Relaxed structures from a DFT study of an O vacancy in amorphous InGaZnO4 of low density (5.24 g/cm³)

They can include metastable forms and reference structures, such as a clean host or a free molecule. Learned potentials proposed many of the starting structures, and made any amorphous part.

A periodic cell (Ga24In24O95Zn24, charge +2), relaxed in HSE06:
167
Lattice="13.1051 0 0 0 13.1051 0 0 0 13.1051" pbc="T T T"
Zn 5.017 1.702 0.139
O 5.042 3.936 0.238
O 0.318 10.557 0.212
O 5.808 12.719 0.165
O 1.297 5.361 0.351
O 9.211 5.613 0.352
O 11.299 8.284 0.428
In 2.391 7.175 0.485
Zn 7.645 9.733 0.452
O 5.621 9.439 0.608
Ga 4.699 11.163 0.591
Zn 12.573 12.186 0.669
O 10.878 0.07 0.837
O 3.165 1.411 0.823
O 2.886 11.402 0.884
O 6.307 6.508 1.043
O 8.096 11.626 0.978
O 8.588 8.142 1.069
O 10.13 3.196 1.365
Ga 7.961 6.079 1.587
O 6.288 1.985 1.668
Ga 0.541 4.515 1.802
O 12.089 5.572 1.825
In 1.483 1.05 1.925
Zn 11.479 1.841 1.858
O 0.179 2.721 1.872
Zn 5.407 7.951 1.899
O 1.257 8.354 1.946
Ga 9.51 12.423 1.865
Ga 5.551 3.717 1.966
In 12.502 7.617 2.002
Zn 1.486 10.426 1.971
O 3.642 7.086 2.228
In 8.325 2.61 2.267
In 6.532 12.984 2.27
O 7.221 4.425 2.399
O 5.058 11.51 2.507
O 0.389 12.325 2.459
O 8.454 0.627 2.643
Zn 9.596 8.285 2.641
In 10.554 4.717 2.926
O 9.057 6.243 3.119
O 10.232 11.38 3.215
O 4.444 3.836 3.406
O 1.373 5.043 3.377
Zn 3.303 5.461 3.448
O 11.297 1.18 3.637
O 11.287 8.054 3.606
O 2.551 0.861 3.724
O 2.535 10.305 3.651
O 5.556 8.623 3.805
In 3.256 8.424 3.859
In 3.584 12.153 3.911
O 9.116 3.472 4.047
In 12.107 12.446 4.001
O 5.443 0.578 4.137
Zn 5.828 10.484 4.091
O 7.371 11.632 4.102
O 8.756 8.939 4.319
Zn 7.953 5.004 4.363
O 11.762 4.2 4.542
Ga 8.995 10.802 4.462
In 4.812 2.384 4.919
Ga 0.415 4.62 4.89
Zn 10.397 2.177 4.964
O 3.375 6.722 4.966
Zn 7.009 8.009 4.966
Ga 1.713 1.413 5.281
O 6.725 6.05 5.364
In 10.283 7.794 5.37
O 0.443 0.194 5.543
In 7.069 0.162 5.469
O 4.535 11.167 5.501
O 1.483 3.245 5.639
O 11.591 11.558 5.746
O 8.999 0.794 5.914
Zn 4.802 5.981 5.962
O 6.624 2.257 6.084
O 9.523 6.031 6.1
O 3.246 1.349 6.323
O 4.411 3.964 6.3
O 8.92 11.021 6.286
O 13.038 5.6 6.377
In 11.128 4.811 6.68
Zn 10.091 12.529 6.726
O 10.395 2.932 6.792
O 7.653 8.285 6.81
Ga 12.874 12.276 6.93
Ga 2.709 3.724 6.985
In 8.464 2.474 7.175
O 10.575 8.743 7.201
In 7.645 6.217 7.333
Ga 4.784 11.483 7.28
O 6.325 12.544 7.275
Ga 8.825 9.568 7.391
Zn 5.711 3.378 7.684
O 0.483 10.803 7.748
O 2.579 5.364 7.777
O 5.379 6.535 7.802
O 11.468 12.958 8.021
Ga 2.774 0.885 8.074
O 7.496 4.185 8.073
Zn 0.732 6.007 8.091
In 12.347 9.293 8.249
O 0.964 0.287 8.447
O 5.248 10.145 8.407
O 3.568 12.368 8.447
O 2.43 2.68 8.521
O 0.558 7.808 8.597
Zn 5.087 8.306 8.556
O 5.211 1.723 8.697
O 11.194 5.342 8.719
Ga 6.534 0.427 8.793
O 8.191 1.262 8.904
Ga 3.974 5.808 8.916
O 12.551 2.781 8.998
O 8.478 10.204 9.038
Ga 12.384 0.963 9.103
O 8.431 6.542 9.27
Zn 1.47 11.59 9.283
O 4.783 4.302 9.529
Ga 1.106 3.38 9.621
O 3.572 7.465 9.632
In 10.46 6.919 9.768
Zn 6.652 10.475 9.786
Zn 11.103 3.769 9.858
O 0.887 5.139 9.99
O 11.23 8.861 10.005
Zn 7.605 4.451 10.1
Ga 5.091 2.677 10.303
In 1.714 8.085 10.297
O 6.309 12.461 10.288
O 6.186 8.49 10.358
O 0.906 10.072 10.486
Zn 4.341 12.324 10.496
Ga 8.37 1.86 10.672
Ga 7.487 7.274 10.692
O 9.412 3.407 10.766
In 9.495 10.007 10.778
O 11.752 0.855 10.863
O 6.814 2.799 10.943
O 2.362 12.456 10.898
O 1.247 2.451 11.178
O 4.343 1.444 11.39
O 6.828 5.73 11.388
O 9.02 8.017 11.427
O 10.975 6.096 11.61
O 7.658 10.567 11.698
O 4.399 10.783 11.748
O 8.651 0.422 11.778
In 13.019 5.519 11.828
O 0.413 7.531 11.826
In 4.724 8.662 11.833
O 10.921 10.98 11.819
Zn 10.514 12.865 11.931
Ga 12.743 1.971 11.968
O 11.962 3.62 12.006
In 12.369 9.356 11.951
In 2.413 1.035 12.073
O 2.675 8.756 12.211
In 2.127 10.775 12.153
Ga 7.29 12.309 12.195
O 4.169 6.712 12.423
Zn 10.135 4.141 12.6
Ga 5.533 5.569 12.709
Ga 9.933 7.218 12.878
O 0.443 0.717 13.088

A periodic cell (Ga24In24O95Zn24, charge +2), relaxed in r2SCAN:
167
Lattice="13.1051 0 0 0 13.1051 0 0 0 13.1051" pbc="T T T"
O 5.751 12.72 0.147
Zn 4.997 1.8 0.174
O 5.106 3.994 0.289
O 1.321 5.325 0.338
O 0.31 10.511 0.263
Zn 7.608 9.698 0.406
In 2.461 7.102 0.487
O 11.316 8.362 0.487
O 9.34 5.67 0.578
O 5.61 9.417 0.571
Ga 4.693 11.136 0.575
Zn 12.553 12.148 0.677
O 3.165 1.409 0.842
O 10.861 0.02 0.868
O 2.881 11.407 0.871
O 8.046 11.613 0.925
O 6.446 6.596 1.091
O 8.676 8.242 1.186
O 10.14 3.148 1.346
O 6.304 2.011 1.673
Ga 0.547 4.486 1.793
O 12.113 5.563 1.819
Ga 8.095 6.305 1.778
In 1.478 1.044 1.938
Zn 11.462 1.78 1.866
O 0.143 2.697 1.867
Zn 5.406 7.969 1.903
Ga 9.467 12.367 1.85
Ga 5.629 3.782 2.014
In 12.554 7.599 2.027
O 1.351 8.308 2.021
Zn 1.482 10.438 1.978
O 3.699 6.99 2.211
In 6.502 12.98 2.246
In 8.327 2.59 2.27
Zn 9.908 9.071 2.415
O 7.289 4.481 2.457
O 5.038 11.478 2.491
O 0.402 12.299 2.465
O 8.455 0.581 2.653
In 10.552 4.676 2.889
O 10.085 11.062 3.05
O 9.151 6.232 3.349
O 4.456 3.846 3.406
O 1.378 5.003 3.372
Zn 3.305 5.426 3.456
O 11.325 8.261 3.536
O 11.258 1.079 3.633
O 2.501 10.325 3.652
O 2.515 0.858 3.76
In 3.134 8.382 3.779
O 5.461 8.597 3.8
In 3.584 12.161 3.909
O 5.43 0.594 4.095
O 9.131 3.396 4.067
Zn 5.799 10.438 4.06
O 7.309 11.631 4.079
In 12.254 12.451 4.094
O 8.618 8.903 4.221
Zn 7.968 4.928 4.432
O 11.761 4.161 4.528
Ga 8.878 10.733 4.463
In 4.799 2.412 4.911
Ga 0.415 4.567 4.883
Zn 6.933 7.986 4.931
Zn 10.399 2.112 4.968
O 3.298 6.703 4.958
In 10.086 7.593 5.047
O 6.692 6.023 5.35
Ga 1.768 1.378 5.385
In 7.021 0.162 5.451
O 4.557 11.162 5.492
O 0.453 0.203 5.641
O 1.524 3.225 5.649
O 11.559 11.599 5.779
O 8.95 0.786 5.891
Zn 4.777 6.025 5.918
O 6.573 2.276 6.135
O 9.458 5.929 6.128
O 3.412 1.31 6.256
O 4.381 4.02 6.31
O 8.85 10.993 6.268
O 13.058 5.513 6.401
In 11.122 4.773 6.688
Zn 10.008 12.5 6.716
O 10.413 2.873 6.797
O 7.508 8.29 6.81
Ga 2.668 3.85 6.991
O 10.486 8.604 6.998
Ga 12.814 12.331 7.076
In 8.455 2.474 7.16
In 7.629 6.225 7.333
Ga 8.819 9.482 7.32
Ga 4.786 11.468 7.262
O 6.304 12.571 7.29
Zn 5.704 3.493 7.677
O 2.533 5.458 7.81
O 5.351 6.55 7.782
O 0.401 10.755 7.754
In 12.232 9.215 8.034
Ga 3.386 1.091 8.092
O 7.504 4.194 8.086
O 11.253 12.911 8.094
Zn 0.609 5.926 8.176
O 2.425 2.664 8.449
O 3.601 12.411 8.418
O 0.712 0.213 8.534
Zn 5.184 8.324 8.486
O 5.191 10.178 8.474
O 0.449 7.761 8.586
O 5.124 1.734 8.71
O 11.258 5.328 8.741
Ga 6.526 0.427 8.821
O 8.15 1.292 8.923
Ga 3.947 5.882 8.923
O 12.479 2.741 9.002
O 8.466 10.142 8.977
Ga 12.212 0.919 9.164
O 8.463 6.533 9.282
Zn 1.282 11.647 9.343
O 4.787 4.346 9.457
Ga 1.067 3.257 9.593
O 3.588 7.541 9.671
In 10.504 6.918 9.775
Zn 6.678 10.457 9.777
Zn 11.108 3.761 9.903
O 11.198 8.889 9.923
O 0.885 5.035 9.992
Zn 7.691 4.494 10.095
In 1.654 8.103 10.245
O 6.223 8.464 10.306
O 6.254 12.461 10.293
Ga 5.08 2.791 10.352
Zn 4.292 12.099 10.353
O 0.873 10.087 10.529
Ga 8.367 1.887 10.698
Ga 7.54 7.29 10.713
In 9.499 10.025 10.725
O 9.411 3.441 10.805
O 11.613 0.9 10.939
O 6.818 2.857 10.906
O 2.388 12.414 10.883
O 1.217 2.368 11.169
O 4.319 1.612 11.447
O 6.942 5.733 11.441
O 9.038 8.05 11.496
O 7.638 10.571 11.647
O 10.936 6.079 11.653
In 4.687 8.599 11.736
O 4.38 10.707 11.715
O 8.599 0.438 11.799
In 13.021 5.482 11.825
O 0.33 7.51 11.757
In 12.352 9.368 11.923
O 10.894 10.977 11.854
Ga 12.721 1.944 12.009
O 11.959 3.613 12.041
Zn 10.447 12.853 11.982
In 2.435 0.98 12.075
O 2.635 8.684 12.215
In 2.12 10.733 12.165
Ga 7.236 12.307 12.184
O 4.257 6.671 12.429
Zn 10.139 4.201 12.643
Ga 5.678 5.611 12.788
Ga 9.97 7.251 12.941
O 0.433 0.665 13.101

A periodic cell (Ga24In24O95Zn24, charge +2), relaxed in HSE06:
167
Lattice="13.1051 0 0 0 13.1051 0 0 0 13.1051" pbc="T T T"
Zn 4.965 1.86 0.181
O 0.306 10.525 0.24
O 5.763 12.696 0.159
O 5.091 4.024 0.321
O 1.292 5.36 0.341
Zn 7.615 9.693 0.393
O 9.328 5.673 0.545
In 2.453 7.118 0.508
O 11.323 8.345 0.458
O 5.616 9.421 0.585
Ga 4.701 11.134 0.583
Zn 12.574 12.164 0.692
O 3.151 1.38 0.829
O 10.858 0.003 0.87
O 2.89 11.34 0.882
O 8.06 11.601 0.898
O 6.446 6.582 1.135
O 8.684 8.234 1.173
O 10.14 3.151 1.361
O 6.299 2.028 1.662
Ga 0.539 4.494 1.793
Ga 8.117 6.311 1.765
Ga 9.456 12.359 1.842
In 1.478 1.06 1.934
Zn 11.463 1.778 1.874
O 0.154 2.703 1.878
O 12.102 5.555 1.851
Zn 5.402 7.971 1.912
Ga 5.639 3.795 2.033
In 12.523 7.585 2.016
O 1.3 8.294 1.968
Zn 1.478 10.379 1.965
O 3.674 7.034 2.24
In 6.473 13.016 2.25
In 8.329 2.591 2.265
Zn 9.893 9.07 2.422
O 7.304 4.468 2.455
O 5.024 11.513 2.507
O 0.415 12.319 2.472
O 8.435 0.582 2.611
In 10.552 4.662 2.911
O 10.043 11.046 3.032
O 9.162 6.222 3.333
O 4.475 3.864 3.428
O 1.374 4.992 3.376
Zn 3.292 5.44 3.467
O 11.316 8.248 3.527
O 11.266 1.084 3.643
O 2.489 10.288 3.661
O 2.505 0.823 3.756
In 3.192 8.393 3.84
O 5.471 8.623 3.817
In 3.538 12.128 3.896
O 5.467 0.636 4.099
O 9.126 3.391 4.056
Zn 5.79 10.473 4.069
O 7.308 11.648 4.094
In 12.307 12.501 4.113
O 8.62 8.898 4.222
Zn 7.969 4.937 4.412
O 11.758 4.152 4.535
Ga 8.865 10.731 4.455
In 4.835 2.432 4.925
Ga 0.409 4.552 4.884
Zn 6.944 7.98 4.937
Zn 10.386 2.121 4.972
O 3.324 6.71 4.976
In 10.095 7.608 5.048
Ga 1.792 1.381 5.383
O 6.707 6.02 5.363
In 7.027 0.181 5.452
O 4.523 11.181 5.488
O 1.534 3.22 5.639
O 0.487 0.206 5.669
O 11.575 11.635 5.756
O 8.942 0.797 5.9
Zn 4.793 6.014 5.942
O 9.481 5.952 6.122
O 3.434 1.34 6.248
O 6.588 2.29 6.155
O 4.391 4.017 6.322
O 8.868 10.981 6.256
O 13.052 5.489 6.402
In 11.117 4.78 6.693
Zn 10.01 12.499 6.695
O 10.39 2.898 6.796
O 7.543 8.276 6.806
Ga 2.677 3.831 6.985
O 10.508 8.623 6.967
Ga 12.806 12.33 7.087
In 8.456 2.473 7.181
In 7.651 6.227 7.332
Ga 8.838 9.478 7.31
Ga 4.783 11.475 7.255
O 6.297 12.581 7.275
Zn 5.721 3.506 7.69
O 2.545 5.435 7.804
O 5.354 6.558 7.795
O 0.371 10.747 7.756
In 12.24 9.19 8.024
Ga 3.421 1.102 8.079
O 7.52 4.206 8.092
O 11.237 12.914 8.086
Zn 0.641 5.941 8.154
O 2.412 2.643 8.432
O 3.611 12.427 8.407
O 0.501 7.78 8.543
Zn 5.14 8.325 8.526
O 5.192 10.181 8.456
O 0.677 0.191 8.56
O 5.136 1.734 8.72
O 11.219 5.33 8.736
Ga 6.525 0.415 8.818
O 8.136 1.296 8.931
Ga 3.95 5.872 8.914
O 12.462 2.72 9.013
O 8.475 10.127 8.967
Ga 12.186 0.904 9.173
O 8.452 6.54 9.287
Zn 1.254 11.638 9.358
O 4.779 4.338 9.456
Ga 1.054 3.236 9.576
O 3.572 7.516 9.675
In 10.487 6.905 9.786
Zn 6.688 10.453 9.766
Zn 11.103 3.767 9.899
O 11.191 8.86 9.89
O 0.863 5.011 9.968
Zn 7.697 4.498 10.113
In 1.653 8.113 10.231
O 6.202 8.467 10.331
Zn 4.292 12.07 10.345
O 6.247 12.449 10.28
Ga 5.087 2.793 10.352
O 0.882 10.082 10.535
Ga 8.36 1.883 10.705
Ga 7.526 7.294 10.708
In 9.505 10.004 10.704
O 9.409 3.428 10.812
O 11.609 0.891 10.949
O 6.818 2.861 10.912
O 2.398 12.401 10.903
O 1.218 2.355 11.152
O 6.921 5.748 11.447
O 4.3 1.656 11.461
O 9.035 8.043 11.483
O 10.943 6.068 11.643
O 7.655 10.565 11.631
O 0.302 7.512 11.688
O 4.375 10.693 11.724
O 8.594 0.428 11.79
In 13.03 5.487 11.798
In 4.681 8.605 11.766
O 10.9 10.959 11.803
In 12.359 9.369 11.916
Ga 12.724 1.945 11.992
O 11.978 3.617 12.045
Zn 10.444 12.835 11.985
In 2.431 0.979 12.061
O 2.622 8.668 12.203
In 2.126 10.719 12.169
Ga 7.255 12.288 12.206
O 4.265 6.7 12.484
Zn 10.155 4.194 12.65
Ga 5.681 5.628 12.812
Ga 9.974 7.245 12.921
O 0.434 0.686 13.102

A periodic cell (Ga24In24O95Zn24, charge +2), relaxed in r2SCAN:
167
Lattice="13.1051 0 0 0 13.1051 0 0 0 13.1051" pbc="T T T"
O 0.478 0.715 0.038
Zn 5.052 1.723 0.179
O 5.806 12.736 0.167
O 5.157 3.995 0.273
O 0.358 10.527 0.274
O 1.369 5.361 0.365
Zn 7.663 9.751 0.442
In 2.517 7.112 0.514
O 11.367 8.37 0.512
O 9.372 5.675 0.562
O 5.671 9.442 0.593
Ga 4.75 11.148 0.596
Zn 12.62 12.175 0.681
O 10.914 0.035 0.836
O 3.221 1.418 0.864
O 2.94 11.407 0.894
O 8.093 11.702 1.01
O 6.503 6.634 1.08
O 8.728 8.278 1.204
O 10.178 3.156 1.349
O 6.348 1.999 1.663
Zn 11.556 1.809 1.792
Ga 0.575 4.487 1.78
Ga 8.15 6.347 1.765
O 12.146 5.572 1.862
Zn 5.458 7.988 1.917
Ga 9.562 12.432 1.897
In 1.539 1.058 1.97
O 0.211 2.703 2.011
Ga 5.619 3.775 2.008
Zn 1.539 10.447 2
In 8.32 2.67 2.13
In 12.608 7.596 2.054
O 1.401 8.328 2.058
O 3.757 7.002 2.231
In 6.602 12.98 2.286
Zn 9.98 9.107 2.406
O 7.276 4.503 2.452
O 5.108 11.498 2.511
O 0.486 12.282 2.474
O 8.577 0.68 2.757
In 10.588 4.651 2.906
O 10.139 11.086 3.078
O 9.182 6.213 3.343
O 4.469 3.836 3.411
O 1.416 5.03 3.359
O 11.311 0.95 3.501
Zn 3.336 5.437 3.469
O 11.365 8.285 3.547
O 2.563 10.341 3.685
O 2.584 0.871 3.782
In 3.173 8.389 3.793
O 5.506 8.618 3.816
In 3.644 12.173 3.923
O 5.481 0.619 4.1
O 9.107 3.357 4.059
Zn 5.859 10.453 4.073
O 7.37 11.673 4.109
In 12.352 12.399 4.108
O 8.647 8.927 4.238
Zn 7.965 4.94 4.408
Zn 9.865 1.605 4.458
Ga 8.932 10.748 4.489
O 11.782 4.196 4.553
In 4.815 2.42 4.933
Ga 0.462 4.577 4.861
O 3.333 6.711 4.97
In 10.114 7.613 5.046
Zn 6.964 7.998 4.954
Ga 1.817 1.385 5.399
O 6.711 6.036 5.361
In 6.983 0.14 5.527
O 4.652 11.219 5.519
O 0.522 0.185 5.643
O 1.565 3.227 5.638
O 11.587 11.634 5.803
Zn 4.799 6.039 5.948
O 8.962 0.798 5.95
O 9.462 5.943 6.099
O 6.59 2.255 6.167
O 3.453 1.294 6.283
O 4.391 4.028 6.324
O 8.882 11.022 6.297
O 0.019 5.519 6.372
In 11.157 4.799 6.577
O 7.539 8.304 6.833
Zn 10.053 12.495 6.792
Ga 2.665 3.887 7
O 10.519 8.636 6.987
Ga 12.863 12.363 7.096
In 8.447 2.532 7.17
In 7.654 6.237 7.346
Ga 8.853 9.494 7.34
Ga 4.809 11.469 7.309
O 6.343 12.555 7.365
O 10.322 3.161 7.481
Zn 5.671 3.515 7.725
O 2.53 5.482 7.835
O 5.365 6.552 7.808
O 0.422 10.781 7.774
In 12.278 9.215 8.036
Ga 3.384 1.101 8.124
O 7.446 4.235 8.107
O 11.324 12.991 8.105
Zn 0.536 5.929 8.21
O 0.794 0.231 8.544
O 2.456 2.692 8.458
Zn 5.214 8.323 8.521
O 5.222 10.176 8.509
O 3.633 12.421 8.459
O 11.467 5.484 8.646
O 0.54 7.798 8.553
O 5.139 1.749 8.744
Ga 6.544 0.458 8.868
O 8.171 1.305 8.921
Ga 3.944 5.89 8.951
O 8.504 10.165 8.997
O 12.576 2.779 9.063
Ga 12.312 0.964 9.196
Zn 10.88 3.7 9.329
O 8.534 6.536 9.288
Zn 1.333 11.648 9.359
O 4.775 4.355 9.514
Ga 1.14 3.325 9.636
O 3.635 7.554 9.711
In 10.578 6.916 9.786
Zn 6.717 10.469 9.807
O 11.245 8.901 9.924
O 0.994 5.097 10.047
Zn 7.713 4.51 10.097
In 1.686 8.095 10.255
O 6.286 8.482 10.333
O 6.297 12.472 10.333
Ga 5.117 2.805 10.397
Zn 4.325 12.136 10.401
O 0.932 10.094 10.543
Ga 8.438 1.918 10.679
O 9.505 3.463 10.733
Ga 7.604 7.299 10.721
In 9.551 10.029 10.737
O 6.871 2.866 10.921
O 2.417 12.43 10.921
O 11.687 0.931 10.962
O 1.277 2.409 11.199
O 6.987 5.747 11.443
O 4.369 1.579 11.454
O 9.097 8.061 11.511
O 10.981 6.069 11.662
O 0.341 7.518 11.748
In 4.728 8.606 11.748
O 7.714 10.611 11.699
O 4.429 10.716 11.734
O 8.653 0.477 11.802
In 13.064 5.469 11.838
In 12.403 9.383 11.933
O 10.949 10.992 11.851
Ga 12.767 2.003 12.026
Zn 10.504 12.87 11.97
In 2.464 1.002 12.103
O 2.673 8.686 12.239
In 2.171 10.735 12.185
Ga 7.279 12.354 12.175
O 12.119 3.643 12.426
O 4.309 6.684 12.453
Zn 10.246 4.244 12.558
Ga 5.731 5.624 12.798
Ga 10.032 7.254 12.948

A periodic cell (Ga24In24O95Zn24, charge +2), relaxed in HSE06:
167
Lattice="13.1051 0 0 0 13.1051 0 0 0 13.1051" pbc="T T T"
O 0.477 0.724 0.037
Zn 5.035 1.724 0.18
O 5.802 12.721 0.163
O 5.152 4.013 0.292
O 0.354 10.535 0.255
O 1.341 5.395 0.368
Zn 7.664 9.761 0.436
O 9.368 5.688 0.53
In 2.511 7.124 0.535
O 11.377 8.352 0.488
O 5.675 9.446 0.605
Ga 4.753 11.144 0.601
Zn 12.632 12.183 0.695
O 10.906 0.017 0.843
O 3.207 1.371 0.846
O 2.946 11.342 0.902
O 8.08 11.712 1.006
O 6.509 6.615 1.13
O 8.734 8.284 1.197
O 10.174 3.163 1.365
O 6.353 1.994 1.644
Ga 8.186 6.385 1.746
Zn 11.551 1.81 1.8
Ga 0.566 4.492 1.779
O 12.138 5.564 1.9
Zn 5.455 7.986 1.925
Ga 9.548 12.428 1.899
In 1.538 1.065 1.961
O 0.22 2.703 1.997
Ga 5.627 3.763 2.015
In 12.583 7.584 2.047
O 1.359 8.312 2.023
Zn 1.531 10.405 1.996
In 8.324 2.663 2.14
O 3.737 7.037 2.254
In 6.593 12.993 2.286
Zn 9.97 9.11 2.42
O 7.279 4.469 2.457
O 5.097 11.529 2.521
O 0.493 12.292 2.482
O 8.565 0.68 2.746
In 10.584 4.641 2.929
O 10.097 11.073 3.065
O 9.185 6.204 3.327
O 4.481 3.838 3.42
O 1.416 5.006 3.361
O 11.315 0.957 3.51
Zn 3.328 5.441 3.475
O 11.358 8.27 3.541
O 2.559 10.311 3.692
O 2.564 0.832 3.777
In 3.215 8.395 3.838
O 5.514 8.637 3.832
In 3.613 12.149 3.912
O 5.513 0.654 4.103
O 9.111 3.36 4.056
Zn 5.844 10.48 4.083
O 7.363 11.683 4.126
In 12.401 12.454 4.129
O 8.652 8.923 4.244
Zn 7.944 4.946 4.368
Zn 9.887 1.632 4.481
Ga 8.916 10.747 4.486
O 11.78 4.178 4.561
In 4.851 2.441 4.943
Ga 0.457 4.56 4.86
O 3.356 6.715 4.978
Zn 6.976 7.993 4.958
In 10.127 7.637 5.055
Ga 1.84 1.388 5.398
O 6.727 6.035 5.376
In 6.995 0.168 5.519
O 4.615 11.232 5.515
O 1.573 3.224 5.634
O 0.546 0.199 5.678
O 11.601 11.675 5.785
O 8.961 0.815 5.953
Zn 4.812 6.037 5.968
O 9.493 5.975 6.098
O 6.609 2.277 6.177
O 3.478 1.325 6.269
O 4.4 4.028 6.334
O 8.898 11.014 6.29
O 0.013 5.505 6.364
In 11.156 4.808 6.571
O 7.571 8.294 6.832
Zn 10.053 12.499 6.775
Ga 2.673 3.873 6.997
O 10.541 8.66 6.966
Ga 12.851 12.364 7.114
In 8.446 2.533 7.193
In 7.681 6.242 7.341
Ga 8.87 9.494 7.335
Ga 4.812 11.48 7.298
O 6.34 12.573 7.344
O 10.309 3.18 7.459
Zn 5.687 3.539 7.736
O 2.534 5.462 7.832
O 5.363 6.565 7.818
O 0.396 10.773 7.774
In 12.286 9.195 8.03
Ga 3.44 1.122 8.106
O 7.463 4.253 8.112
O 11.3 12.983 8.111
Zn 0.547 5.936 8.194
O 2.445 2.669 8.44
O 3.653 12.446 8.445
O 0.571 7.807 8.526
O 5.223 10.187 8.496
O 0.747 0.204 8.58
O 11.451 5.493 8.632
Zn 5.177 8.329 8.556
O 5.161 1.758 8.75
Ga 6.546 0.447 8.865
O 8.161 1.31 8.93
Ga 3.943 5.886 8.94
O 8.512 10.152 8.993
O 12.556 2.752 9.071
Ga 12.276 0.944 9.215
Zn 10.877 3.706 9.31
O 8.531 6.547 9.292
Zn 1.293 11.638 9.38
O 4.766 4.352 9.51
Ga 1.124 3.293 9.619
O 3.619 7.534 9.719
In 10.574 6.907 9.783
Zn 6.727 10.461 9.8
O 11.237 8.88 9.897
O 0.973 5.062 10.027
Zn 7.719 4.52 10.113
In 1.682 8.1 10.243
O 6.291 12.461 10.322
Ga 5.124 2.814 10.4
O 6.269 8.486 10.355
Zn 4.319 12.091 10.38
O 0.937 10.084 10.552
Ga 8.432 1.92 10.685
O 9.502 3.459 10.728
Ga 7.597 7.307 10.718
In 9.558 10.015 10.722
O 6.873 2.875 10.923
O 2.426 12.407 10.937
O 11.675 0.93 10.982
O 1.273 2.389 11.185
O 4.35 1.618 11.459
O 6.972 5.766 11.45
O 9.093 8.063 11.504
O 10.988 6.062 11.644
O 0.314 7.516 11.687
O 7.734 10.616 11.692
O 4.424 10.695 11.738
O 8.642 0.473 11.794
In 13.072 5.471 11.814
In 4.722 8.605 11.773
O 10.955 10.978 11.81
In 12.409 9.383 11.928
Ga 12.768 2.005 12.021
Zn 10.494 12.856 11.979
In 2.459 0.994 12.083
O 2.661 8.665 12.229
In 2.174 10.716 12.192
Ga 7.279 12.348 12.177
O 12.136 3.65 12.42
O 4.325 6.71 12.51
Zn 10.26 4.243 12.559
Ga 5.741 5.635 12.827
Ga 10.047 7.25 12.918
